Relaxed structures from a DFT study of Nb at the Σ7 (321)[-111] symmetric tilt grain boundary in bcc Mo

They can include metastable forms and reference structures, such as a clean host or a free molecule. Learned potentials proposed many of the starting structures, and made any amorphous part.

A periodic cell (Mo149Nb), relaxed in r2SCAN with the first 20 atoms held:
150
Lattice="7.2764 6.8065 0 -6.3669 6.8065 0 0 0 25.7458" pbc="T T T"
Mo -0.894 1.156 0.536
Mo -4.533 7.961 0.536
Mo -1.804 7.962 0.536
Mo 0.925 7.962 0.536
Mo 3.654 7.962 0.536
Mo -1.869 3.673 0.943
Mo 0.859 3.672 0.943
Mo 3.588 3.673 0.943
Mo -0.05 10.479 0.943
Mo 2.678 10.479 0.943
Mo 0.036 1.312 23.963
Mo -3.602 8.119 23.963
Mo -0.873 8.119 23.963
Mo 1.855 8.119 23.963
Mo 4.584 8.119 23.963
Mo -2.767 5.698 24.999
Mo -0.039 5.698 24.999
Mo 2.69 5.698 24.999
Mo 5.419 5.698 24.999
Mo 1.78 12.504 24.999
Mo -5.473 6.002 2.042
Mo -2.744 6.002 2.042
Mo -0.016 6.003 2.042
Mo 2.713 6.002 2.042
Mo 5.442 6.002 2.042
Mo -0.019 1.693 2.895
Mo -3.658 8.5 2.895
Mo -0.929 8.5 2.895
Mo 1.8 8.5 2.895
Mo 4.528 8.5 2.895
Mo -3.647 4.08 3.634
Mo -0.919 4.08 3.634
Mo 1.81 4.08 3.634
Mo -1.828 10.886 3.634
Mo 0.9 10.886 3.634
Mo -4.576 6.517 4.535
Mo -1.847 6.517 4.535
Mo 0.881 6.517 4.535
Mo 3.61 6.517 4.535
Mo 6.339 6.517 4.535
Mo -1.845 2.154 5.37
Mo 0.884 2.154 5.37
Mo -2.755 8.96 5.37
Mo -0.026 8.96 5.37
Mo 2.702 8.96 5.37
Mo -2.745 4.573 6.187
Mo -0.017 4.573 6.187
Mo 2.712 4.573 6.187
Mo -0.926 11.38 6.187
Mo 1.803 11.38 6.187
Mo -0.02 0.211 7.045
Mo -3.658 7.018 7.045
Mo -0.93 7.018 7.045
Mo 1.798 7.018 7.045
Mo 4.527 7.018 7.044
Mo -0.931 2.639 7.914
Mo 1.798 2.639 7.915
Mo -1.841 9.446 7.915
Mo 0.888 9.446 7.915
Mo 3.616 9.446 7.914
Mo -4.561 5.051 8.693
Mo -1.833 5.05 8.693
Mo 0.895 5.051 8.693
Mo 3.623 5.05 8.691
Mo -0.013 11.857 8.691
Mo -5.465 7.521 9.557
Mo -2.737 7.521 9.558
Mo -0.009 7.521 9.558
Mo 2.719 7.523 9.556
Mo 5.449 7.522 9.555
Mo -2.732 3.091 10.527
Mo -0.003 3.091 10.528
Mo 2.727 3.091 10.528
Mo -0.912 9.898 10.531
Mo 1.818 9.899 10.527
Mo -3.682 5.504 11.083
Mo -0.955 5.504 11.082
Mo 1.774 5.507 11.081
Mo 4.502 5.506 11.073
Mo 0.869 12.315 11.079
Mo -0.879 1.122 12.115
Mo -4.518 7.924 12.12
Mo -1.789 7.919 12.117
Mo 0.939 7.923 12.118
Mo 3.667 7.923 12.115
Mo 2.704 5.649 13.393
Mo -2.749 5.656 13.405
Mo -0.026 5.655 13.398
Mo 5.448 5.653 13.376
Mo 1.801 12.46 13.4
Mo -1.771 3.141 13.811
Mo 0.954 3.136 13.809
Mo -2.685 9.936 13.805
Mo 0.044 9.943 13.815
Mo 2.777 9.945 13.812
Mo -4.538 7.613 14.915
Mo -1.808 7.608 14.914
Mo 0.924 7.612 14.909
Mo 3.647 7.624 14.904
Mo 6.381 7.617 14.912
Mo -3.63 5.115 15.767
Mo -0.892 5.116 15.765
Mo 1.814 5.116 15.766
Nb 4.559 5.109 15.76
Mo 0.94 11.918 15.768
Mo 0.002 2.729 16.51
Mo 2.725 2.719 16.514
Mo -0.897 9.508 16.527
Mo 1.824 9.533 16.513
Mo 4.551 9.539 16.509
Mo -5.435 7.097 17.413
Mo -2.712 7.093 17.412
Mo 0.018 7.105 17.41
Mo 2.747 7.105 17.412
Mo 5.485 7.112 17.421
Mo -1.8 4.657 18.244
Mo 0.926 4.654 18.248
Mo 3.651 4.655 18.26
Mo 0.023 11.462 18.252
Mo 2.749 11.462 18.252
Mo -0.902 2.234 19.062
Mo 1.825 2.236 19.066
Mo -1.811 9.042 19.07
Mo 0.92 9.045 19.072
Mo 3.646 9.047 19.067
Mo -3.625 6.601 19.925
Mo -0.897 6.602 19.924
Mo 1.83 6.605 19.924
Mo 4.561 6.603 19.927
Mo 0.924 13.408 19.927
Mo -2.713 4.172 20.793
Mo 0.014 4.174 20.793
Mo 2.743 4.173 20.792
Mo -0.894 10.979 20.796
Mo 1.835 10.979 20.797
Mo 0.915 1.763 21.573
Mo -2.723 8.57 21.574
Mo 0.006 8.569 21.575
Mo 2.735 8.569 21.575
Mo 5.464 8.57 21.574
Mo -4.546 6.1 22.438
Mo -1.818 6.1 22.438
Mo 0.91 6.099 22.436
Mo 3.639 6.101 22.436
Mo 6.368 6.1 22.438
Mo -0.916 3.725 23.408
Mo 1.812 3.725 23.409
Mo -1.827 10.532 23.407
Mo 0.903 10.531 23.408
Mo 3.632 10.531 23.409

A periodic cell (Mo149Nb), relaxed in r2SCAN with the first 20 atoms held:
150
Lattice="7.2764 6.8065 0 -6.3669 6.8065 0 0 0 25.7458" pbc="T T T"
Mo -0.894 1.156 0.536
Mo -4.533 7.961 0.536
Mo -1.804 7.962 0.536
Mo 0.925 7.962 0.536
Mo 3.654 7.962 0.536
Mo -1.869 3.673 0.943
Mo 0.859 3.672 0.943
Mo 3.588 3.673 0.943
Mo -0.05 10.479 0.943
Mo 2.678 10.479 0.943
Mo 0.036 1.312 23.963
Mo -3.602 8.119 23.963
Mo -0.873 8.119 23.963
Mo 1.855 8.119 23.963
Mo 4.584 8.119 23.963
Mo -2.767 5.698 24.999
Mo -0.039 5.698 24.999
Mo 2.69 5.698 24.999
Mo 5.419 5.698 24.999
Mo 1.78 12.504 24.999
Mo -5.474 6.011 2.042
Mo -2.746 6.011 2.043
Mo -0.017 6.011 2.042
Mo 2.712 6.011 2.043
Mo 5.441 6.011 2.042
Mo -0.022 1.707 2.893
Mo -3.66 8.514 2.893
Mo -0.932 8.514 2.893
Mo 1.797 8.514 2.893
Mo 4.526 8.514 2.893
Mo -3.649 4.095 3.633
Mo -0.92 4.095 3.634
Mo 1.808 4.095 3.632
Mo -1.831 10.902 3.634
Mo 0.898 10.902 3.633
Mo -4.579 6.537 4.533
Mo -1.851 6.538 4.533
Mo 0.878 6.537 4.533
Mo 3.607 6.537 4.532
Mo 6.337 6.537 4.533
Mo -1.848 2.176 5.369
Mo 0.881 2.177 5.37
Mo -2.758 8.983 5.371
Mo -0.03 8.983 5.369
Mo 2.7 8.983 5.369
Mo -2.748 4.598 6.185
Mo -0.021 4.598 6.181
Mo 2.708 4.599 6.187
Mo -0.929 11.405 6.185
Mo 1.801 11.405 6.185
Mo -0.021 0.239 7.043
Mo -3.661 7.046 7.044
Mo -0.934 7.046 7.044
Mo 1.795 7.047 7.041
Mo 4.526 7.045 7.041
Mo -0.935 2.67 7.917
Mo 1.793 2.671 7.919
Mo -1.848 9.479 7.917
Mo 0.881 9.478 7.915
Mo 3.613 9.476 7.915
Mo -4.562 5.077 8.686
Mo -1.837 5.08 8.685
Mo 0.891 5.08 8.684
Mo 3.624 5.079 8.682
Mo -0.014 11.885 8.685
Mo 2.715 7.563 9.547
Mo -5.468 7.558 9.557
Mo -2.744 7.558 9.558
Mo -0.021 7.564 9.552
Mo 5.449 7.558 9.55
Mo -2.732 3.114 10.545
Mo -0.003 3.115 10.549
Mo -0.913 9.926 10.547
Mo 1.814 9.927 10.538
Mo 2.726 3.124 10.558
Mo 1.746 5.552 11.027
Mo -3.688 5.538 11.072
Mo -0.968 5.539 11.066
Mo 4.507 5.553 11.056
Mo 0.869 12.348 11.064
Mo -0.878 1.122 12.129
Mo -4.518 7.925 12.132
Mo -1.787 7.93 12.129
Mo 0.938 7.933 12.129
Mo 3.669 7.936 12.116
Mo -2.747 5.617 13.394
Mo -0.043 5.612 13.388
Nb 2.71 5.573 13.361
Mo 5.461 5.607 13.385
Mo 1.797 12.418 13.392
Mo -1.779 3.103 13.834
Mo 0.938 3.091 13.85
Mo 2.771 9.919 13.844
Mo -2.67 9.867 13.875
Mo 0.048 9.912 13.851
Mo -4.543 7.568 14.923
Mo -1.81 7.578 14.921
Mo 0.917 7.572 14.918
Mo 3.658 7.585 14.928
Mo 6.378 7.572 14.919
Mo -3.626 5.087 15.767
Mo -0.901 5.083 15.768
Mo 1.825 5.084 15.781
Mo 4.561 5.086 15.766
Mo 0.924 11.892 15.772
Mo -0.002 2.696 16.516
Mo 2.732 2.693 16.526
Mo -0.903 9.504 16.527
Mo 1.821 9.507 16.52
Mo 4.547 9.5 16.512
Mo -5.438 7.069 17.416
Mo -2.708 7.07 17.416
Mo 0.02 7.073 17.413
Mo 2.752 7.071 17.415
Mo 5.48 7.07 17.417
Mo 0.93 4.634 18.246
Mo 2.749 11.437 18.25
Mo -1.799 4.634 18.251
Mo 3.659 4.632 18.251
Mo 0.019 11.438 18.252
Mo -0.901 2.217 19.066
Mo 1.827 2.217 19.067
Mo -1.809 9.022 19.071
Mo 0.92 9.021 19.07
Mo 3.649 9.022 19.067
Mo -3.626 6.583 19.927
Mo -0.896 6.581 19.925
Mo 1.833 6.583 19.924
Mo 4.561 6.583 19.926
Mo 0.923 13.389 19.927
Mo -2.715 4.158 20.796
Mo 0.014 4.158 20.798
Mo 2.742 4.158 20.795
Mo -0.895 10.964 20.796
Mo 1.834 10.965 20.796
Mo 0.915 1.75 21.574
Mo -2.722 8.556 21.574
Mo 0.007 8.556 21.575
Mo 2.736 8.556 21.575
Mo 5.464 8.556 21.575
Mo -4.547 6.092 22.439
Mo -1.819 6.092 22.44
Mo 0.91 6.092 22.439
Mo 3.638 6.091 22.44
Mo 6.367 6.092 22.44
Mo -0.916 3.72 23.41
Mo 1.813 3.72 23.412
Mo -1.826 10.527 23.41
Mo 0.903 10.526 23.41
Mo 3.632 10.526 23.411

A slab (Mo149Nb), relaxed in r2SCAN with the first 20 atoms held:
150
Lattice="7.2764 6.8065 0 -6.3669 6.8065 0 0 0 37.22" pbc="T T F"
Mo 0.014 1.483 17.141
Mo -3.624 8.29 17.141
Mo -0.895 8.29 17.141
Mo 1.833 8.29 17.141
Mo 4.562 8.29 17.141
Mo -2.746 5.765 18.059
Mo -0.018 5.765 18.059
Mo 2.711 5.765 18.059
Mo 5.44 5.765 18.059
Mo 1.801 12.571 18.059
Mo -0.871 1.008 19.441
Mo -4.51 7.814 19.441
Mo -1.781 7.814 19.441
Mo 0.948 7.814 19.441
Mo 3.676 7.814 19.441
Mo -1.858 3.556 19.504
Mo 0.871 3.555 19.504
Mo 3.599 3.556 19.504
Mo -0.039 10.362 19.504
Mo 2.69 10.362 19.504
Mo -2.735 5.774 6.504
Mo -0.006 5.774 6.504
Mo 2.723 5.774 6.504
Mo 5.451 5.774 6.504
Mo 1.813 12.581 6.504
Mo -1.853 3.375 7.246
Mo 0.876 3.375 7.245
Mo 3.605 3.375 7.246
Mo -0.034 10.181 7.246
Mo 2.695 10.181 7.246
Mo -4.537 7.757 7.955
Mo -1.808 7.757 7.955
Mo 0.92 7.757 7.955
Mo 3.649 7.757 7.955
Mo 6.378 7.757 7.955
Mo -3.6 5.328 8.82
Mo -0.872 5.328 8.82
Mo 1.857 5.328 8.82
Mo 4.586 5.328 8.82
Mo 0.947 12.135 8.82
Mo -2.687 2.897 9.653
Mo 0.042 2.897 9.653
Mo 2.77 2.897 9.653
Mo -0.868 9.704 9.653
Mo 1.861 9.704 9.653
Mo -5.423 7.271 10.501
Mo -2.695 7.271 10.501
Mo 0.034 7.271 10.501
Mo 2.763 7.27 10.501
Mo 5.491 7.271 10.501
Mo -1.807 4.832 11.369
Mo 0.922 4.832 11.369
Mo 3.651 4.832 11.369
Mo 0.012 11.638 11.369
Mo 2.741 11.638 11.369
Mo -0.898 2.402 12.2
Mo 1.83 2.402 12.2
Mo -1.808 9.209 12.2
Mo 0.921 9.209 12.2
Mo 3.649 9.209 12.2
Mo -3.63 6.78 13.039
Mo -0.901 6.78 13.039
Mo 1.827 6.78 13.039
Mo 4.556 6.78 13.039
Mo 0.918 13.586 13.039
Mo -2.714 4.347 13.892
Mo 0.015 4.348 13.892
Mo 2.744 4.347 13.892
Mo -0.895 11.154 13.892
Mo 1.834 11.154 13.892
Mo 0.92 1.928 14.705
Mo -2.718 8.734 14.705
Mo 0.011 8.734 14.705
Mo 2.739 8.734 14.705
Mo 5.468 8.734 14.705
Mo -4.546 6.285 15.543
Mo -1.817 6.285 15.542
Mo 0.912 6.285 15.543
Mo 3.641 6.285 15.543
Mo 6.369 6.285 15.542
Mo -0.895 3.864 16.473
Mo 1.834 3.864 16.473
Mo -1.804 10.671 16.474
Mo 0.924 10.671 16.473
Mo 3.653 10.671 16.474
Mo -2.748 5.81 20.864
Mo -0.021 5.811 20.867
Mo 2.707 5.81 20.866
Mo 5.436 5.81 20.866
Mo 1.798 12.617 20.867
Mo 0.005 1.532 21.751
Mo -3.633 8.338 21.752
Mo -0.905 8.338 21.752
Mo 1.824 8.338 21.752
Mo 4.553 8.338 21.751
Mo -3.629 3.907 22.44
Mo -0.9 3.907 22.441
Mo 1.829 3.907 22.44
Mo -1.809 10.714 22.44
Mo 0.919 10.713 22.439
Mo -4.561 6.333 23.364
Mo -1.834 6.333 23.368
Mo 0.896 6.333 23.366
Mo 3.625 6.334 23.365
Mo 6.354 6.333 23.366
Mo -1.83 1.972 24.189
Mo 0.901 1.97 24.192
Mo -2.739 8.778 24.192
Mo -0.011 8.778 24.19
Mo 2.719 8.778 24.189
Mo -2.733 4.389 25.008
Mo -0.005 4.388 25.005
Mo 2.724 4.386 25.005
Mo -0.914 11.193 25.007
Mo 1.816 11.194 25.009
Mo -0.004 0.013 25.857
Mo -3.641 6.819 25.869
Mo -0.914 6.819 25.86
Mo 1.811 6.819 25.86
Mo 4.541 6.817 25.858
Mo -0.895 2.456 26.72
Mo 1.832 2.459 26.72
Mo -1.807 9.261 26.718
Mo 0.925 9.26 26.717
Mo 3.653 9.262 26.72
Mo -4.525 4.878 27.568
Mo -1.794 4.88 27.57
Mo 0.935 4.881 27.565
Mo 3.66 4.883 27.566
Mo 0.023 11.683 27.568
Mo -5.442 7.312 28.401
Mo -2.714 7.314 28.399
Mo 0.004 7.316 28.415
Mo 2.743 7.314 28.398
Mo 5.476 7.316 28.398
Mo -2.736 2.93 29.267
Mo -0.01 2.946 29.265
Mo 2.727 2.936 29.269
Mo 1.817 9.746 29.265
Mo -0.908 9.754 29.251
Mo -0.953 5.345 29.98
Mo -3.679 5.363 29.977
Mo 1.769 5.355 29.978
Mo 4.488 5.362 29.978
Mo 0.853 12.165 29.977
Mo -4.606 7.761 30.715
Mo 0.909 7.762 30.713
Mo 3.614 7.755 30.717
Mo 6.333 7.76 30.712
Nb -1.867 7.789 30.835

A slab (Mo149Nb), relaxed in r2SCAN with the first 20 atoms held:
150
Lattice="7.2764 6.8065 0 -6.3669 6.8065 0 0 0 37.22" pbc="T T F"
Mo 0.014 1.483 17.141
Mo -3.624 8.29 17.141
Mo -0.895 8.29 17.141
Mo 1.833 8.29 17.141
Mo 4.562 8.29 17.141
Mo -2.746 5.765 18.059
Mo -0.018 5.765 18.059
Mo 2.711 5.765 18.059
Mo 5.44 5.765 18.059
Mo 1.801 12.571 18.059
Mo -0.871 1.008 19.441
Mo -4.51 7.814 19.441
Mo -1.781 7.814 19.441
Mo 0.948 7.814 19.441
Mo 3.676 7.814 19.441
Mo -1.858 3.556 19.504
Mo 0.871 3.555 19.504
Mo 3.599 3.556 19.504
Mo -0.039 10.362 19.504
Mo 2.69 10.362 19.504
Mo -2.747 5.784 6.51
Mo -0.007 5.784 6.507
Mo 2.724 5.818 6.495
Mo 5.455 5.788 6.504
Mo 1.817 12.592 6.497
Nb -2.763 10.145 7.101
Mo 0.85 3.368 7.242
Mo 0.005 10.187 7.24
Mo 2.697 10.189 7.247
Mo -1.851 3.378 7.251
Mo -1.802 7.743 7.981
Mo -4.547 7.755 7.965
Mo 0.92 7.767 7.958
Mo 3.651 7.763 7.958
Mo 6.376 7.762 7.962
Mo -3.603 5.329 8.825
Mo -0.867 5.333 8.823
Mo 1.873 5.317 8.807
Mo 4.587 5.331 8.819
Mo 0.945 12.135 8.822
Mo -0.882 9.707 9.639
Mo -2.688 2.899 9.656
Mo 0.041 2.896 9.656
Mo 2.768 2.895 9.652
Mo 1.861 9.705 9.659
Mo -5.429 7.268 10.506
Mo -2.697 7.269 10.508
Mo 0.038 7.269 10.504
Mo 2.762 7.271 10.501
Mo 5.488 7.265 10.501
Mo -1.807 4.833 11.371
Mo 0.922 4.835 11.368
Mo 3.65 4.831 11.367
Mo 0.013 11.636 11.37
Mo 2.74 11.637 11.372
Mo -0.897 2.405 12.203
Mo 1.833 2.404 12.193
Mo -1.806 9.209 12.199
Mo 0.918 9.208 12.197
Mo 3.65 9.206 12.2
Mo -3.631 6.781 13.04
Mo -0.9 6.78 13.041
Mo 1.828 6.778 13.038
Mo 4.556 6.779 13.038
Mo 0.917 13.587 13.036
Mo -2.714 4.349 13.893
Mo 0.017 4.346 13.889
Mo 2.744 4.347 13.89
Mo -0.895 11.154 13.891
Mo 1.834 11.153 13.892
Mo 0.92 1.928 14.708
Mo -2.719 8.735 14.703
Mo 0.011 8.733 14.704
Mo 2.739 8.735 14.705
Mo 5.468 8.735 14.704
Mo -4.546 6.285 15.542
Mo -1.817 6.284 15.542
Mo 0.912 6.284 15.543
Mo 3.64 6.284 15.542
Mo 6.369 6.284 15.543
Mo -0.895 3.864 16.475
Mo 1.833 3.864 16.473
Mo -1.804 10.67 16.473
Mo 0.924 10.671 16.474
Mo 3.653 10.671 16.474
Mo -2.75 5.811 20.866
Mo -0.021 5.811 20.867
Mo 2.708 5.81 20.867
Mo 5.436 5.811 20.866
Mo 1.798 12.617 20.867
Mo 0.004 1.532 21.752
Mo -3.634 8.339 21.752
Mo -0.905 8.338 21.752
Mo 1.824 8.338 21.752
Mo 4.553 8.338 21.752
Mo -3.629 3.907 22.44
Mo -0.901 3.908 22.44
Mo 1.828 3.908 22.44
Mo -1.81 10.714 22.44
Mo 0.919 10.714 22.44
Mo -4.562 6.333 23.366
Mo -1.834 6.333 23.366
Mo 0.895 6.333 23.366
Mo 3.624 6.333 23.366
Mo 6.352 6.333 23.366
Mo -1.831 1.972 24.19
Mo 0.898 1.972 24.19
Mo -2.741 8.779 24.19
Mo -0.012 8.779 24.19
Mo 2.717 8.779 24.19
Mo -2.734 4.387 25.006
Mo -0.006 4.387 25.006
Mo 2.723 4.387 25.006
Mo -0.915 11.194 25.006
Mo 1.814 11.194 25.006
Mo -0.008 0.013 25.859
Mo -3.646 6.819 25.859
Mo -0.918 6.819 25.859
Mo 1.811 6.819 25.859
Mo 4.54 6.819 25.859
Mo -0.896 2.455 26.722
Mo 1.833 2.455 26.722
Mo -1.806 9.262 26.722
Mo 0.923 9.262 26.722
Mo 3.652 9.262 26.722
Mo -4.525 4.881 27.568
Mo -1.796 4.881 27.568
Mo 0.932 4.881 27.568
Mo 3.661 4.881 27.568
Mo 0.023 11.687 27.568
Mo -5.441 7.316 28.402
Mo -2.712 7.316 28.402
Mo 0.016 7.316 28.402
Mo 2.745 7.316 28.402
Mo 5.474 7.316 28.402
Mo -2.736 2.936 29.27
Mo -0.007 2.936 29.27
Mo 2.722 2.936 29.27
Mo -0.916 9.742 29.27
Mo 1.812 9.742 29.27
Mo -3.696 5.361 29.975
Mo -0.967 5.361 29.975
Mo 1.762 5.361 29.975
Mo 4.49 5.361 29.975
Mo 0.852 12.167 29.975
Mo -4.577 7.759 30.719
Mo -1.848 7.759 30.719
Mo 0.88 7.759 30.719
Mo 3.609 7.759 30.719
Mo 6.338 7.759 30.719

A slab (Mo149Nb), relaxed in r2SCAN with the first 20 atoms held:
150
Lattice="7.2764 6.8065 0 -6.3669 6.8065 0 0 0 37.22" pbc="T T F"
Mo 0.014 1.483 17.141
Mo -3.624 8.29 17.141
Mo -0.895 8.29 17.141
Mo 1.833 8.29 17.141
Mo 4.562 8.29 17.141
Mo -2.746 5.765 18.059
Mo -0.018 5.765 18.059
Mo 2.711 5.765 18.059
Mo 5.44 5.765 18.059
Mo 1.801 12.571 18.059
Mo -0.871 1.008 19.441
Mo -4.51 7.814 19.441
Mo -1.781 7.814 19.441
Mo 0.948 7.814 19.441
Mo 3.676 7.814 19.441
Mo -1.858 3.556 19.504
Mo 0.871 3.555 19.504
Mo 3.599 3.556 19.504
Mo -0.039 10.362 19.504
Mo 2.69 10.362 19.504
Mo -2.737 5.772 6.505
Mo -0.008 5.772 6.505
Mo 2.721 5.772 6.505
Mo 5.449 5.772 6.505
Mo 1.811 12.578 6.505
Mo -1.854 3.372 7.247
Mo 0.874 3.372 7.247
Mo 3.603 3.372 7.247
Mo -0.035 10.179 7.247
Mo 2.693 10.179 7.247
Mo -4.538 7.755 7.956
Mo -1.81 7.755 7.956
Mo 0.919 7.755 7.956
Mo 3.648 7.755 7.956
Mo 6.376 7.755 7.956
Mo -3.602 5.326 8.822
Mo -0.873 5.326 8.822
Mo 1.856 5.326 8.822
Mo 4.584 5.326 8.822
Mo 0.946 12.133 8.822
Mo -2.689 2.895 9.655
Mo 0.04 2.895 9.655
Mo 2.769 2.895 9.655
Mo -0.869 9.702 9.654
Mo 1.859 9.702 9.655
Mo -5.425 7.269 10.502
Mo -2.696 7.269 10.502
Mo 0.033 7.269 10.502
Mo 2.761 7.269 10.502
Mo 5.49 7.268 10.502
Mo -1.808 4.83 11.37
Mo 0.921 4.83 11.37
Mo 3.649 4.83 11.37
Mo 0.011 11.636 11.37
Mo 2.74 11.636 11.37
Mo -0.899 2.401 12.201
Mo 1.829 2.401 12.201
Mo -1.809 9.207 12.201
Mo 0.92 9.207 12.201
Mo 3.648 9.207 12.201
Mo -3.631 6.779 13.04
Mo -0.902 6.778 13.04
Mo 1.826 6.779 13.04
Mo 4.555 6.778 13.04
Mo 0.917 13.585 13.04
Mo -2.714 4.346 13.892
Mo 0.014 4.346 13.892
Mo 2.743 4.346 13.892
Mo -0.895 11.153 13.892
Mo 1.833 11.153 13.892
Mo 0.92 1.927 14.706
Mo -2.718 8.733 14.706
Mo 0.01 8.733 14.705
Mo 2.739 8.733 14.705
Mo 5.467 8.733 14.705
Mo -4.546 6.284 15.543
Mo -1.817 6.284 15.543
Mo 0.911 6.284 15.543
Mo 3.64 6.284 15.543
Mo 6.369 6.284 15.543
Mo -0.895 3.864 16.474
Mo 1.834 3.864 16.474
Mo -1.804 10.67 16.474
Mo 0.924 10.67 16.474
Mo 3.653 10.67 16.474
Mo -2.752 5.811 20.867
Mo -0.024 5.81 20.866
Mo 2.706 5.811 20.867
Mo 5.434 5.81 20.866
Mo 1.796 12.618 20.867
Mo 0.002 1.532 21.75
Mo -3.637 8.339 21.752
Mo -0.907 8.338 21.751
Mo 1.821 8.338 21.751
Mo 4.551 8.339 21.751
Mo -3.632 3.907 22.439
Mo -0.903 3.906 22.441
Mo 1.825 3.908 22.442
Mo -1.813 10.714 22.441
Mo 0.916 10.714 22.439
Mo -4.566 6.334 23.367
Mo -1.837 6.333 23.365
Mo 0.892 6.332 23.365
Mo 3.621 6.333 23.366
Mo 6.349 6.335 23.367
Mo -1.832 1.972 24.189
Mo 0.898 1.972 24.196
Mo -2.742 8.777 24.189
Mo -0.016 8.778 24.189
Mo 2.714 8.777 24.189
Mo -2.738 4.387 25.004
Mo -0.01 4.39 25.007
Mo 2.719 4.387 25.008
Mo -0.921 11.193 25.005
Mo 1.808 11.194 25.003
Mo -3.65 6.817 25.858
Mo -0.921 6.819 25.857
Mo 1.807 6.819 25.859
Mo 4.536 6.816 25.86
Mo 7.264 6.816 25.86
Mo -0.9 2.452 26.718
Mo 1.822 2.451 26.716
Mo -1.814 9.261 26.724
Mo 0.918 9.26 26.715
Mo 3.649 9.261 26.716
Mo -4.53 4.875 27.563
Mo -1.801 4.882 27.567
Mo 0.926 4.883 27.571
Mo 3.656 4.885 27.569
Mo 0.017 11.683 27.567
Mo -5.443 7.312 28.407
Mo -2.716 7.307 28.403
Mo 0.008 7.319 28.394
Mo 2.741 7.325 28.398
Mo 5.473 7.315 28.399
Mo -2.727 2.934 29.261
Mo -0.023 2.933 29.271
Nb 2.732 2.948 29.331
Mo -0.887 9.741 29.275
Mo 1.807 9.738 29.266
Mo -3.707 5.346 29.976
Mo -0.974 5.357 29.987
Mo 1.74 5.418 29.994
Mo 4.495 5.385 29.979
Mo 0.845 12.159 29.975
Mo -1.844 7.719 30.723
Mo 6.339 7.75 30.726
Mo 0.888 7.755 30.726
Mo 3.617 7.776 30.719
Mo -4.603 7.676 30.752
